Y6Sc2CN (P4/mmm)

This crystal was built from Y3GaN (Pm-3m; itself a constructed crystal) by making a 1 + 1 superlattice of N and C (001) planes (on the ordered crystal's own axes), then replacing Ga by Sc.

We optimised the atoms and lattice with plane-wave r2SCAN in VASP, keeping the symmetry. We then ran the hybrid HSE06 (VASP) on the result. For comparison we relaxed it with PBEsol (Quantum ESPRESSO).

Computing times, on virtual CPUs of a shared Intel Xeon server
Method | k-points | One run
r2SCAN (VASP) | 6×6×3 | not given
PBEsol (Quantum ESPRESSO) | 6×6×3 | 2.5 min on 8 CPUs
LAK (VASP) | 6×6×3 | not given
OFR2 (VASP) | 6×6×3 | not given
HSE06 (VASP) | 6×6×4 | not given
One run is the wall time to compute the 10-atom cell from scratch, at fixed geometry with those k-points, plus any analysis of its bands, orbitals and charges, which differs between methods. HSE06 (VASP) takes its exact exchange from every second k-point along each axis.

The formation energy's elemental references include diamond-cubic C. HSE06 tends to make a metal's bands too wide and its moments too large, so a GGA is often nearer to measurement. The density of states is a broadened average over interpolated bands, and can be 20% or more from the value at the Fermi level itself.

The crystal is tetragonal (P4/mmm). Its primitive cell in JSON:
{"lattice_angstrom": [[4.9807, 0.0, 0.0], [0.0, 4.9807, 0.0], [0.0, 0.0, 9.9047]], "species": ["C", "N", "Sc", "Sc", "Y", "Y", "Y", "Y", "Y", "Y"], "fractional": [[0.5, 0.5, 0.25], [0.5, 0.5, 0.75], [0.0, 0.0, 0.9994], [0.0, 0.0, 0.5006], [0.0, 0.5, 0.25], [0.0, 0.5, 0.75], [0.5, 0.0, 0.25], [0.5, 0.0, 0.75], [0.5, 0.5, 0.9941], [0.5, 0.5, 0.5059]]}

Property | r2SCAN | HSE06 | PBEsol
Formation energy (eV/atom) | −0.399 | n/a | −0.350
Volume per atom (Å³) | 24.57 | n/a | 23.47
Density of states at E_F (states/eV per atom) | 1.40 | 0.90 | 1.43

It has no band gap in r2SCAN, and the states at the Fermi level are mainly Y d and Sc d. It has none in HSE06 either.

At 0 K, the machine-learned potential SevenNet-0 finds it unstable, with imaginary vibration at the zone centre (down to 52i cm⁻¹).